Relaxed structures: Pb(111) on NbN(110) (rock salt structure)

The metal film is strained to fit the substrate, and the learned potential PET-MAD placed it. DFT then relaxed the substrate's upper half and the film's two nearest planes, with the rest of the film rigid.

The substrate's slab alone (36 N and 36 Nb atoms), relaxed in r2SCAN+rVV10:
72
Lattice="6.2269 0 0 0 13.2092 0 0 0 30.2011" pbc="T T F"
N 0 2.194 5.5
N 3.113 2.194 5.5
N 0 6.598 5.5
N 3.113 6.598 5.5
N 0 11.001 5.5
N 3.113 11.001 5.5
Nb 0 0.022 5.72
Nb 3.113 0.022 5.72
Nb 0 4.425 5.72
Nb 3.113 4.425 5.72
Nb 0 8.828 5.72
Nb 3.113 8.828 5.72
Nb 1.556 1.99 6.86
Nb 4.67 1.99 6.86
Nb 1.556 6.393 6.86
Nb 4.67 6.393 6.86
Nb 1.556 10.796 6.86
Nb 4.67 10.796 6.86
N 1.557 4.137 7.06
N 4.67 4.137 7.06
N 1.557 8.54 7.06
N 4.67 8.54 7.06
N 1.557 12.943 7.06
N 4.67 12.943 7.06
Nb 0 0 8.599
Nb 3.113 0 8.599
N 0 2.202 8.599
N 3.113 2.202 8.599
Nb 0 4.403 8.599
Nb 3.113 4.403 8.599
N 0 6.605 8.599
N 3.113 6.605 8.599
Nb 0 8.806 8.599
Nb 3.113 8.806 8.599
N 0 11.008 8.599
N 3.113 11.008 8.599
Nb 1.554 1.941 10.046
Nb 1.556 6.289 10.002
Nb 4.675 10.729 10.029
Nb 4.674 1.987 10.058
Nb 4.67 6.354 10.066
N 1.558 8.551 10.064
Nb 1.552 10.816 10.118
N 1.554 4.131 10.208
N 4.671 4.175 10.156
N 4.667 8.549 10.178
N 1.556 12.977 10.167
N 4.67 12.98 10.19
N 0.031 6.44 11.64
N 3.08 6.434 11.639
N 3.124 2.066 11.654
N 6.217 2.071 11.658
N 3.114 10.902 11.671
N 6.224 10.908 11.678
Nb 0.105 8.65 11.784
Nb 3.007 8.643 11.788
Nb 3.117 4.245 11.905
Nb 6.221 4.25 11.909
Nb 0.016 13.095 11.913
Nb 3.097 13.09 11.914
Nb 4.669 6.383 13.029
Nb 4.667 10.618 13.024
Nb 1.557 1.749 13.073
Nb 4.669 2.313 13.084
N 1.556 4.248 13.092
Nb 1.556 6.784 13.083
Nb 1.558 10.803 13.072
N 4.669 13.027 13.122
N 4.67 8.614 13.19
N 4.668 4.346 13.429
N 1.556 12.9 13.395
N 1.555 8.765 13.47

The strained film alone (32 Pb atoms), relaxed in r2SCAN+rVV10:
32
Lattice="6.2269 0 0 0 13.2092 0 0 0 30.2011" pbc="T T F"
Pb 3.677 2.096 15.728
Pb 0.558 3.783 15.745
Pb 3.673 5.389 15.735
Pb 0.562 7.08 15.727
Pb 0.563 10.367 15.727
Pb 3.676 12.017 15.732
Pb 0.559 0.464 15.753
Pb 3.67 8.705 15.768
Pb 2.762 0.462 18.488
Pb 5.863 2.11 18.493
Pb 2.756 3.76 18.487
Pb 5.867 5.415 18.49
Pb 2.747 7.065 18.491
Pb 5.875 8.716 18.482
Pb 2.746 10.37 18.5
Pb 5.861 12.014 18.497
Pb 4.553 0.459 21.488
Pb 1.439 2.111 21.488
Pb 4.553 3.762 21.488
Pb 1.439 5.413 21.488
Pb 4.553 7.064 21.488
Pb 1.439 8.715 21.488
Pb 4.553 10.366 21.488
Pb 1.439 12.017 21.488
Pb 0.402 0.459 24.348
Pb 3.515 2.111 24.348
Pb 0.402 3.762 24.348
Pb 3.515 5.413 24.348
Pb 0.402 7.064 24.348
Pb 3.515 8.715 24.348
Pb 0.402 10.366 24.348
Pb 3.515 12.018 24.348

The substrate's slab alone (36 N and 36 Nb atoms), relaxed in r2SCAN+rVV10:
72
Lattice="6.2269 0 0 0 13.2092 0 0 0 30.2011" pbc="T T F"
N 0 2.194 5.5
N 3.113 2.194 5.5
N 0 6.598 5.5
N 3.113 6.598 5.5
N 0 11.001 5.5
N 3.113 11.001 5.5
Nb 0 0.022 5.72
Nb 3.113 0.022 5.72
Nb 0 4.425 5.72
Nb 3.113 4.425 5.72
Nb 0 8.828 5.72
Nb 3.113 8.828 5.72
Nb 1.556 1.99 6.86
Nb 4.67 1.99 6.86
Nb 1.556 6.393 6.86
Nb 4.67 6.393 6.86
Nb 1.556 10.796 6.86
Nb 4.67 10.796 6.86
N 1.557 4.137 7.06
N 4.67 4.137 7.06
N 1.557 8.54 7.06
N 4.67 8.54 7.06
N 1.557 12.943 7.06
N 4.67 12.943 7.06
Nb 0 0 8.599
Nb 3.113 0 8.599
N 0 2.202 8.599
N 3.113 2.202 8.599
Nb 0 4.403 8.599
Nb 3.113 4.403 8.599
N 0 6.605 8.599
N 3.113 6.605 8.599
Nb 0 8.806 8.599
Nb 3.113 8.806 8.599
N 0 11.008 8.599
N 3.113 11.008 8.599
Nb 1.557 1.981 10.059
Nb 4.669 1.982 10.059
Nb 1.557 6.384 10.059
Nb 4.669 6.385 10.059
Nb 1.558 10.788 10.059
Nb 4.668 10.788 10.059
N 1.556 4.185 10.172
N 4.67 4.185 10.171
N 1.556 8.588 10.172
N 4.67 8.588 10.171
N 1.556 12.991 10.172
N 4.67 12.991 10.171
N 0 1.856 11.654
N 3.113 1.855 11.655
N 0 6.259 11.654
N 3.113 6.258 11.655
N 0 10.662 11.653
N 3.113 10.661 11.656
Nb 0.001 4.099 11.923
Nb 3.114 4.098 11.922
Nb 0.001 8.502 11.923
Nb 3.114 8.501 11.923
Nb 0.001 12.906 11.923
Nb 3.114 12.904 11.922
Nb 1.557 2.112 13.024
Nb 4.671 2.112 13.024
Nb 1.557 6.516 13.024
Nb 4.671 6.516 13.024
Nb 1.556 10.919 13.024
Nb 4.671 10.919 13.024
N 1.557 4.307 13.283
N 4.671 4.307 13.283
N 1.557 8.71 13.283
N 4.671 8.71 13.283
N 1.557 13.113 13.283
N 4.67 13.113 13.283

The strained film alone (32 Pb atoms), relaxed in r2SCAN+rVV10:
32
Lattice="6.2269 0 0 0 13.2092 0 0 0 30.2011" pbc="T T F"
Pb 1.623 0.446 15.427
Pb 4.737 2.097 15.427
Pb 1.623 3.749 15.427
Pb 4.737 5.4 15.427
Pb 1.623 7.051 15.427
Pb 4.737 8.702 15.427
Pb 1.623 10.353 15.427
Pb 4.737 12.004 15.427
Pb 3.691 0.44 18.199
Pb 0.578 2.091 18.199
Pb 3.691 3.743 18.199
Pb 0.578 5.394 18.199
Pb 3.691 7.045 18.199
Pb 0.578 8.696 18.199
Pb 3.691 10.347 18.199
Pb 0.578 11.998 18.199
Pb 5.339 0.444 21.241
Pb 2.226 2.095 21.241
Pb 5.339 3.746 21.241
Pb 2.226 5.397 21.241
Pb 5.339 7.048 21.241
Pb 2.226 8.699 21.241
Pb 5.339 10.351 21.241
Pb 2.226 12.002 21.241
Pb 1.188 0.444 24.102
Pb 4.301 2.095 24.102
Pb 1.188 3.746 24.102
Pb 4.301 5.397 24.102
Pb 1.188 7.048 24.102
Pb 4.301 8.7 24.102
Pb 1.188 10.351 24.102
Pb 4.301 12.002 24.102
